Relaxed structures: I4/mcm Mo5Si3(110) on F-43m InP(110)

3 cells of Mo5Si3(110) on 4 of InP(110), with [1-11] along [1-1-2]; the film is strained by −0.2% and −1.8% in the plane and +0.8% along its normal. The learned potential PET-MAD placed the film on the substrate, for up to three pairs of terminations. DFT then relaxed up to 6 Å on each side of the interface, with the rest of the substrate held and the rest of the film rigid, and the same atoms of each slab alone.

The strained slab of I4/mcm Mo5Si3(110) alone (60 Mo and 36 Si atoms), relaxed in r2SCAN+rVV10:
96
Lattice="4.162 5.886 0 -12.4861 5.886 0 0 0 25.92" pbc="T T F"
Si -5.986 2.908 6.566
Si 0.95 4.87 6.566
Si -8.761 6.833 6.565
Mo 1.313 2.184 6.809
Mo -8.396 4.147 6.809
Mo -6.353 5.593 6.81
Mo -1.46 6.109 6.809
Mo 0.585 7.555 6.81
Mo -9.128 9.516 6.811
Mo -1.022 3.505 7.681
Mo -4.015 4.274 7.681
Mo -10.733 5.467 7.681
Mo 2.922 6.236 7.681
Mo -3.796 7.429 7.681
Mo -6.79 8.198 7.682
Mo -6.663 3.882 9.044
Mo 1.626 3.896 9.044
Mo 0.274 5.845 9.044
Mo -8.085 5.858 9.044
Mo -9.438 7.806 9.044
Mo -1.148 7.82 9.044
Si 0.464 1.592 9.051
Si -2.725 2.263 9.051
Si -2.311 5.516 9.051
Si -5.5 6.187 9.051
Si -5.085 9.44 9.051
Si -8.275 10.112 9.051
Mo -1.017 3.494 10.372
Mo -4.021 4.285 10.371
Mo -10.728 5.456 10.372
Mo 2.916 6.247 10.371
Mo -3.791 7.418 10.372
Mo -6.795 8.209 10.371
Si -5.987 2.908 11.341
Si 0.95 4.87 11.341
Si -8.762 6.832 11.341
Mo -3.491 1.734 11.44
Mo 1.228 2.12 11.442
Mo -8.484 4.082 11.441
Mo -6.265 5.658 11.44
Mo -1.547 6.044 11.441
Mo -9.04 9.582 11.44
Si -1.132 1.928 12.453
Si -2.52 3.889 12.456
Si -12.232 5.851 12.456
Si -3.907 5.852 12.453
Si -5.295 7.813 12.456
Si -6.681 9.776 12.453
Mo -4.886 3.687 13.468
Mo -0.154 4.088 13.466
Mo 2.051 5.649 13.468
Mo -9.865 6.05 13.466
Mo -7.661 7.611 13.468
Mo -2.929 8.012 13.466
Si -7.374 4.87 13.589
Si -0.437 6.832 13.589
Si -10.149 8.794 13.589
Mo 0.377 1.523 14.501
Mo -2.64 2.33 14.504
Mo -2.397 5.447 14.501
Mo -5.415 6.254 14.504
Mo -5.172 9.371 14.501
Mo -8.19 10.178 14.504
Si -0.926 3.541 15.878
Mo -6.681 3.89 15.868
Mo 1.645 3.885 15.869
Si -4.107 4.233 15.878
Si -10.637 5.503 15.878
Mo -8.067 5.847 15.869
Mo 0.256 5.852 15.868
Si 2.83 6.195 15.878
Si -3.701 7.465 15.878
Mo -9.456 7.814 15.868
Mo -1.13 7.809 15.869
Si -6.881 8.157 15.878
Mo 0.406 1.54 17.267
Mo -2.662 2.312 17.268
Mo -2.368 5.464 17.267
Mo -5.437 6.236 17.268
Mo -5.143 9.388 17.267
Mo -8.211 10.16 17.268
Mo -0.137 4.093 18.25
Mo -9.849 6.055 18.25
Mo -2.912 8.017 18.25
Mo -4.884 3.681 18.252
Si -7.368 4.866 18.277
Mo 2.053 5.643 18.252
Si -0.432 6.828 18.277
Mo -7.659 7.605 18.252
Si -10.143 8.79 18.277
Si -1.128 1.925 19.301
Si -2.511 3.89 19.299
Si -3.903 5.849 19.301
Si -12.222 5.852 19.299
Si -5.285 7.814 19.299
Si -6.677 9.773 19.301

The interface (44 In, 60 Mo, 44 P and 36 Si atoms), relaxed in r2SCAN+rVV10:
184
Lattice="4.162 5.886 0 -12.4861 5.886 0 0 0 50.4" pbc="T T F"
P -6.245 4.235 7.201
P -2.083 4.235 7.201
P 2.079 4.235 7.201
P -6.245 10.121 7.201
In -8.327 5.468 7.862
In -4.165 5.468 7.862
In -0.003 5.468 7.862
In -8.327 11.354 7.862
In -2.079 2.93 9.421
In -10.403 8.816 9.421
In -6.24 8.816 9.421
In -2.079 8.816 9.421
P 0.002 1.466 9.521
P -8.322 7.352 9.521
P -4.16 7.352 9.521
P 0.002 7.352 9.521
P -6.242 4.383 11.555
P -2.08 4.383 11.555
P 2.082 4.383 11.555
In -8.322 5.865 11.615
In -4.16 5.865 11.615
In 0.002 5.865 11.615
P -6.242 10.269 11.555
In -8.322 11.752 11.615
P 0 1.472 13.661
In -6.243 2.943 13.661
In -2.081 2.943 13.661
In 2.081 2.943 13.661
P -8.324 7.357 13.661
P -4.162 7.357 13.661
P 0 7.357 13.661
In -6.243 8.829 13.661
In 0 0 15.742
P -6.243 4.415 15.742
P -2.081 4.415 15.742
P 2.081 4.415 15.742
In -8.324 5.886 15.742
In -4.162 5.886 15.742
In 0 5.886 15.742
P -6.243 10.301 15.742
P 0 1.472 17.823
In -6.243 2.943 17.823
In -2.081 2.943 17.823
In 2.081 2.943 17.823
P -8.324 7.357 17.823
P -4.162 7.357 17.823
P 0 7.357 17.823
In -6.243 8.829 17.823
In 0 0 19.904
P -6.243 4.415 19.904
P -2.081 4.415 19.904
P 2.081 4.415 19.904
In -8.324 5.886 19.904
In -4.162 5.886 19.904
In 0 5.886 19.904
P -6.243 10.301 19.904
P 0 1.472 21.985
In -6.243 2.943 21.985
In -2.081 2.943 21.985
In 2.081 2.943 21.985
P -8.324 7.357 21.985
P -4.162 7.357 21.985
P 0 7.357 21.985
In -6.243 8.829 21.985
P 2.016 4.424 24.049
In -8.279 5.82 24.004
P -6.225 10.303 23.99
In -8.356 11.69 23.961
P -2.033 4.463 24.079
In -4.16 5.86 24.138
In 0.001 5.999 24.139
P -6.232 4.34 24.153
In -6.107 8.679 25.908
P -0.022 1.396 25.974
P -8.282 7.377 25.988
In -10.429 8.707 26.019
In -1.968 3.014 26.173
P 0.007 7.597 26.18
In -6.366 3.039 26.408
P -4.124 7.187 26.387
P -6.157 10.269 27.833
In -8.336 11.452 27.83
P 2.036 4.225 28.097
In 0.412 6.221 28.227
In -8.565 6.261 28.218
P -1.486 4.393 28.321
P -6.825 4.292 28.662
In -4.483 6.909 29.001
Si -3.135 4.69 29.713
Si -6.03 9.103 29.724
Si -0.469 1.119 29.865
Si 1.807 3.883 30.476
Mo -5.468 4.677 30.672
Mo -0.74 4.987 30.685
Mo -3.515 9.024 30.701
Si -7.978 5.861 30.835
Mo -10.487 6.986 30.798
Si -0.984 7.795 30.751
Mo -8.309 8.525 30.817
Mo 1.416 6.646 30.866
Mo -2.979 6.494 31.601
Mo -5.992 7.191 31.64
Mo -0.192 2.607 31.739
Mo -8.718 11.072 31.732
Mo -3.212 3.285 31.776
Mo -5.776 10.402 31.791
Si -1.889 1.3 33.143
Mo -5.869 2.916 33.084
Si -1.504 4.575 33.099
Mo -7.26 4.877 33.111
Mo 1.087 4.878 33.071
Si -4.677 5.239 33.063
Si -11.221 6.525 33.138
Mo -8.641 6.842 33.134
Mo -0.334 6.847 33.131
Si -4.269 8.44 33.077
Mo -10.063 8.807 33.071
Si -7.463 9.114 33.129
Mo 3.719 5.264 34.439
Mo -2.988 6.443 34.45
Mo -5.982 7.227 34.429
Mo -0.207 2.538 34.474
Mo -3.219 3.311 34.461
Mo -5.755 10.367 34.469
Si 1.759 3.898 35.393
Si -7.947 5.849 35.413
Si -1.033 7.83 35.4
Mo -5.467 4.671 35.516
Mo -0.736 5.075 35.516
Mo 1.47 6.633 35.516
Mo -10.447 7.037 35.516
Mo -8.241 8.595 35.516
Mo -3.511 8.999 35.516
Si -0.329 0.95 36.526
Si -1.717 2.912 36.529
Si -3.103 4.874 36.526
Si -4.492 6.836 36.529
Si -5.878 8.798 36.526
Si -7.266 10.76 36.529
Mo -4.083 2.71 37.541
Mo 0.65 3.111 37.539
Mo 2.854 4.672 37.541
Mo -9.062 5.073 37.539
Mo -6.857 6.634 37.541
Mo -2.125 7.035 37.539
Si -6.571 3.893 37.662
Si 0.366 5.855 37.662
Si -9.345 7.817 37.662
Mo -1.834 1.354 38.585
Mo -1.596 4.469 38.582
Mo -4.609 5.278 38.585
Mo -11.308 6.431 38.582
Mo -4.371 8.393 38.582
Mo -7.383 9.202 38.585
Si -0.133 2.59 39.937
Mo -5.886 2.914 39.946
Si -3.292 3.231 39.935
Mo -7.255 4.866 39.949
Mo 1.051 4.876 39.946
Si 3.645 5.193 39.935
Si -2.908 6.514 39.937
Mo -8.661 6.838 39.946
Mo -0.318 6.828 39.949
Si -6.067 7.155 39.935
Mo -10.029 8.79 39.949
Si -5.683 10.438 39.937
Mo -1.801 1.277 41.326
Mo -1.621 4.544 41.329
Mo -4.576 5.201 41.326
Mo -11.332 6.506 41.329
Mo -4.396 8.468 41.329
Mo -7.351 9.125 41.326
Mo -4.042 2.692 42.266
Mo 0.633 3.121 42.267
Si -6.561 3.885 42.333
Mo 2.895 4.655 42.266
Mo -9.079 5.083 42.267
Si 0.376 5.847 42.333
Mo -6.817 6.617 42.266
Mo -2.142 7.045 42.267
Si -9.336 7.809 42.333
Si -1.705 2.908 43.243
Si -4.479 6.832 43.243
Si -7.254 10.756 43.243

The strained slab of I4/mcm Mo5Si3(110) alone (60 Mo and 36 Si atoms), relaxed in r2SCAN+rVV10:
96
Lattice="4.162 5.886 0 -12.4861 5.886 0 0 0 26.88" pbc="T T F"
Si -0.32 0.935 6.717
Si -3.095 4.859 6.717
Si -5.869 8.783 6.717
Si 1.76 3.878 7.559
Si -7.951 5.84 7.559
Si -1.015 7.802 7.559
Mo -5.432 4.657 7.738
Mo -0.759 5.061 7.738
Mo 1.505 6.619 7.738
Mo -10.47 7.023 7.738
Mo -8.206 8.581 7.738
Mo -3.534 8.985 7.738
Mo -0.288 2.577 8.628
Mo -3.128 3.217 8.628
Mo -3.062 6.501 8.628
Mo -5.903 7.141 8.628
Mo -5.837 10.425 8.628
Mo -8.678 11.065 8.628
Si -1.909 1.242 10.043
Mo -5.845 2.888 9.992
Si -1.506 4.552 10.043
Mo 1.092 4.85 9.992
Mo -7.281 4.868 9.992
Si -4.684 5.166 10.043
Si -11.218 6.514 10.043
Mo -8.62 6.812 9.992
Mo -0.345 6.83 9.992
Si -4.281 8.476 10.043
Mo -10.056 8.792 9.992
Si -7.458 9.09 10.043
Mo -0.206 2.506 11.355
Mo -3.21 3.288 11.355
Mo -2.98 6.43 11.355
Mo -5.985 7.212 11.355
Mo -5.755 10.354 11.355
Mo -8.759 11.136 11.355
Si 1.76 3.877 12.308
Si -7.951 5.839 12.308
Si -1.014 7.802 12.308
Mo -5.46 4.656 12.426
Mo -0.73 5.061 12.426
Mo 1.476 6.618 12.426
Mo -10.441 7.023 12.426
Mo -8.235 8.58 12.426
Mo -3.504 8.985 12.426
Si -0.322 0.936 13.436
Si -1.711 2.897 13.439
Si -3.097 4.86 13.436
Si -4.485 6.821 13.439
Si -5.872 8.784 13.436
Si -7.26 10.745 13.439
Mo 0.656 3.096 14.448
Mo -9.056 5.058 14.448
Mo -2.119 7.02 14.448
Mo -4.076 2.695 14.45
Mo 2.86 4.657 14.45
Mo -6.851 6.619 14.45
Si -6.564 3.878 14.572
Si 0.372 5.84 14.572
Si -9.339 7.802 14.572
Mo -1.827 1.339 15.494
Mo -1.59 4.455 15.491
Mo -4.602 5.263 15.494
Mo -11.301 6.417 15.491
Mo -4.364 8.379 15.491
Mo -7.377 9.187 15.494
Si -0.127 2.575 16.846
Si -3.286 3.217 16.845
Si 3.651 5.179 16.845
Si -2.902 6.499 16.846
Si -6.06 7.141 16.845
Si -5.676 10.423 16.846
Mo -5.879 2.899 16.855
Mo -7.248 4.851 16.859
Mo 1.057 4.861 16.855
Mo -8.654 6.823 16.855
Mo -0.311 6.813 16.859
Mo -10.023 8.775 16.859
Mo -1.795 1.262 18.235
Mo -1.614 4.529 18.238
Mo -4.569 5.186 18.235
Mo -11.326 6.491 18.238
Mo -4.389 8.453 18.238
Mo -7.344 9.11 18.235
Mo -4.036 2.678 19.175
Mo 0.639 3.106 19.176
Si -6.555 3.87 19.242
Mo 2.901 4.64 19.175
Mo -9.072 5.068 19.176
Si 0.382 5.832 19.242
Mo -6.81 6.602 19.175
Mo -2.136 7.03 19.176
Si -9.329 7.794 19.242
Si -1.698 2.894 20.152
Si -4.473 6.818 20.152
Si -7.248 10.742 20.152

The interface (44 In, 60 Mo, 44 P and 36 Si atoms), relaxed in r2SCAN+rVV10:
184
Lattice="4.162 5.886 0 -12.4861 5.886 0 0 0 50.4" pbc="T T F"
P -6.245 4.235 7.479
P -2.083 4.235 7.479
P 2.079 4.235 7.479
P -6.245 10.121 7.479
In -8.327 5.468 8.14
In -4.165 5.468 8.14
In -0.003 5.468 8.14
In -8.327 11.354 8.14
In -2.079 2.93 9.7
In -10.403 8.816 9.7
In -6.24 8.816 9.7
In -2.079 8.816 9.7
P 0.002 1.466 9.8
P -8.322 7.352 9.8
P -4.16 7.352 9.8
P 0.002 7.352 9.8
P -6.242 4.383 11.833
P -2.08 4.383 11.833
P 2.082 4.383 11.833
P -6.242 10.269 11.833
In -8.322 5.865 11.893
In -4.16 5.865 11.893
In 0.002 5.865 11.893
In -8.322 11.752 11.893
P 0 1.472 13.939
In -6.243 2.943 13.939
In -2.081 2.943 13.939
In 2.081 2.943 13.939
P -8.324 7.357 13.939
P -4.162 7.357 13.939
P 0 7.357 13.939
In -6.243 8.829 13.939
In 0 0 16.02
P -6.243 4.415 16.02
P -2.081 4.415 16.02
P 2.081 4.415 16.02
In -8.324 5.886 16.02
In -4.162 5.886 16.02
In 0 5.886 16.02
P -6.243 10.301 16.02
P 0 1.472 18.101
In -6.243 2.943 18.101
In -2.081 2.943 18.101
In 2.081 2.943 18.101
P -8.324 7.357 18.101
P -4.162 7.357 18.101
P 0 7.357 18.101
In -6.243 8.829 18.101
In 0 0 20.183
P -6.243 4.415 20.183
P -2.081 4.415 20.183
P 2.081 4.415 20.183
In -8.324 5.886 20.183
In -4.162 5.886 20.183
In 0 5.886 20.183
P -6.243 10.301 20.183
P 0 1.472 22.264
In -6.243 2.943 22.264
In -2.081 2.943 22.264
In 2.081 2.943 22.264
P -8.324 7.357 22.264
P -4.162 7.357 22.264
P 0 7.357 22.264
In -6.243 8.829 22.264
P -2.052 4.446 24.284
In -4.16 5.83 24.276
In 4.121 5.854 24.292
P -6.237 10.363 24.265
P -6.238 4.364 24.448
P 2.063 4.357 24.439
In -8.285 5.891 24.367
In 0.024 5.912 24.383
P -0.039 1.492 26.31
In -2.081 2.957 26.331
P -4.163 7.402 26.264
In -6.21 8.825 26.254
P -8.264 7.399 26.452
P 0.041 7.409 26.468
In -10.412 8.806 26.625
In -6.248 2.955 26.658
P -1.96 4.757 28.061
P -6.135 10.559 28.063
In 4.003 5.69 28.157
In -4.312 5.878 28.219
In -8.198 6.151 28.655
In 0.198 6.222 28.736
P 2.064 4.186 28.913
P -6.185 4.306 29.006
Si -0.639 2.488 30.295
Si -1.972 4.454 30.273
Si -4.682 8.471 30.31
Si -6.135 10.356 30.292
Si -11.628 6.567 30.358
Si -3.173 6.615 30.402
Mo -7.819 4.763 31.143
Mo 1.806 2.846 31.178
Si -5.358 3.491 31.175
Si -8.197 7.495 31.193
Mo -8.577 10.245 31.227
Mo -2.952 2.331 31.345
Mo -5.617 6.331 31.259
Mo -0.881 6.674 31.334
Si 1.512 5.544 31.399
Mo -0.411 4.13 32.301
Mo -3.481 4.897 32.303
Mo -10.082 6.128 32.301
Mo -3.159 8.145 32.347
Mo -6.267 8.825 32.301
Mo -0.677 0.988 32.352
Si -8.65 4.224 33.633
Mo -6.076 4.527 33.624
Mo -7.475 6.51 33.595
Mo -8.866 8.438 33.613
Si 1.072 2.235 33.664
Mo -4.729 2.572 33.667
Si -2.152 2.913 33.693
Mo 2.226 4.531 33.666
Si -1.703 6.146 33.691
Mo 0.865 6.499 33.714
Si -4.917 6.839 33.665
Si -7.698 10.743 33.656
Mo -0.637 1.009 35.042
Mo -0.432 4.125 35.026
Mo -3.431 4.945 35.019
Mo -10.146 6.087 35.026
Mo -3.215 8.064 35.041
Mo -6.198 8.868 35.02
Si -5.401 3.551 35.956
Si 1.536 5.514 35.956
Si -8.176 7.476 35.956
Mo -2.909 2.369 36.077
Mo 1.822 2.773 36.077
Mo -7.889 4.735 36.077
Mo -5.683 6.293 36.077
Mo -0.953 6.697 36.077
Mo -8.458 10.217 36.077
Si -0.545 2.572 37.087
Si -1.934 4.534 37.09
Si -11.645 6.495 37.09
Si -3.32 6.496 37.087
Si -4.708 8.458 37.09
Si -6.095 10.42 37.087
Mo -4.298 4.331 38.099
Mo 0.435 4.735 38.098
Mo 2.639 6.293 38.099
Mo -9.276 6.697 38.098
Mo -7.072 8.255 38.099
Mo -2.339 8.659 38.098
Si -6.787 5.517 38.191
Si 0.15 7.479 38.191
Si -9.562 9.441 38.191
Mo 0.969 2.17 39.145
Mo -2.053 2.973 39.15
Mo -8.743 4.132 39.145
Mo -1.806 6.094 39.145
Mo -4.828 6.897 39.15
Mo -7.602 10.821 39.15
Si -0.741 0.96 40.489
Mo -4.696 2.561 40.498
Si -0.34 4.183 40.491
Mo -6.1 4.543 40.495
Mo 2.24 4.523 40.498
Si -3.516 4.884 40.489
Si -10.052 6.145 40.491
Mo -7.471 6.485 40.498
Mo 0.837 6.505 40.495
Si -3.115 8.107 40.491
Mo -8.875 8.467 40.495
Si -6.291 8.808 40.489
Mo 1.005 2.193 41.865
Mo -2.08 2.948 41.865
Mo -8.707 4.155 41.865
Mo -1.77 6.117 41.865
Mo -4.855 6.872 41.865
Mo -7.63 10.796 41.865
Mo -4.37 4.272 42.718
Mo 0.521 4.79 42.723
Mo 2.566 6.234 42.718
Mo -9.191 6.752 42.723
Mo -7.145 8.196 42.718
Mo -2.254 8.714 42.723
Si -6.779 5.51 42.925
Si 0.157 7.472 42.925
Si -9.554 9.434 42.925

The strained slab of I4/mcm Mo5Si3(110) alone (60 Mo and 36 Si atoms), relaxed in r2SCAN+rVV10:
96
Lattice="4.162 5.886 0 -12.4861 5.886 0 0 0 25.92" pbc="T T F"
Si -0.531 2.596 6.675
Si -1.919 4.558 6.655
Si -11.631 6.519 6.655
Si -3.306 6.52 6.675
Si -4.694 8.481 6.655
Si -6.081 10.444 6.675
Si -5.388 3.576 7.601
Si 1.549 5.538 7.601
Si -8.162 7.5 7.601
Mo -2.926 2.395 7.693
Mo 1.863 2.795 7.694
Mo -7.848 4.757 7.694
Mo -5.701 6.319 7.693
Mo -0.911 6.719 7.694
Mo -8.476 10.243 7.693
Mo -0.667 1.006 8.686
Mo -0.398 4.184 8.687
Mo -3.442 4.93 8.686
Mo -10.109 6.146 8.687
Mo -3.172 8.108 8.687
Mo -6.216 8.854 8.687
Si 1.077 2.267 10.041
Mo -4.712 2.608 10.03
Si -2.142 2.923 10.041
Si -8.634 4.229 10.041
Mo -6.065 4.543 10.03
Mo 2.225 4.57 10.03
Si -1.698 6.191 10.041
Mo -7.487 6.532 10.03
Mo 0.872 6.505 10.03
Si -4.917 6.847 10.041
Mo -8.84 8.467 10.03
Si -7.692 10.771 10.041
Mo -0.634 1.037 11.393
Mo -0.432 4.153 11.393
Mo -3.409 4.961 11.393
Mo -10.143 6.115 11.393
Mo -3.206 8.077 11.393
Mo -6.184 8.885 11.393
Si -5.39 3.575 12.333
Si 1.547 5.537 12.333
Si -8.164 7.499 12.333
Mo -2.898 2.393 12.453
Mo 1.833 2.797 12.453
Mo -7.878 4.759 12.453
Mo -5.672 6.317 12.453
Mo -0.942 6.721 12.453
Mo -8.447 10.241 12.453
Si -0.534 2.596 13.463
Si -1.922 4.557 13.466
Si -11.634 6.519 13.466
Si -3.309 6.52 13.463
Si -4.697 8.481 13.466
Si -6.083 10.444 13.463
Mo -4.286 4.354 14.475
Mo 0.447 4.759 14.474
Mo 2.65 6.316 14.475
Mo -9.265 6.721 14.474
Mo -7.061 8.278 14.475
Mo -2.328 8.683 14.474
Si -6.776 5.541 14.567
Si 0.161 7.503 14.567
Si -9.55 9.465 14.567
Mo 0.98 2.194 15.521
Mo -2.042 2.997 15.526
Mo -8.731 4.156 15.521
Mo -1.795 6.118 15.521
Mo -4.817 6.921 15.526
Mo -7.591 10.845 15.526
Si -0.73 0.984 16.865
Mo -4.685 2.585 16.874
Si -0.329 4.207 16.867
Mo 2.252 4.547 16.874
Mo -6.089 4.567 16.871
Si -3.505 4.908 16.865
Si -10.04 6.169 16.867
Mo -7.46 6.509 16.874
Mo 0.848 6.529 16.871
Si -3.104 8.131 16.867
Mo -8.863 8.491 16.871
Si -6.279 8.832 16.865
Mo 1.016 2.217 18.241
Mo -2.069 2.972 18.241
Mo -8.696 4.179 18.241
Mo -1.759 6.141 18.241
Mo -4.844 6.896 18.241
Mo -7.619 10.82 18.241
Mo -4.359 4.296 19.095
Mo 0.532 4.814 19.099
Mo 2.578 6.258 19.095
Mo -9.18 6.776 19.099
Mo -7.134 8.22 19.095
Mo -2.243 8.738 19.099
Si -6.768 5.534 19.301
Si 0.169 7.496 19.301
Si -9.543 9.458 19.301
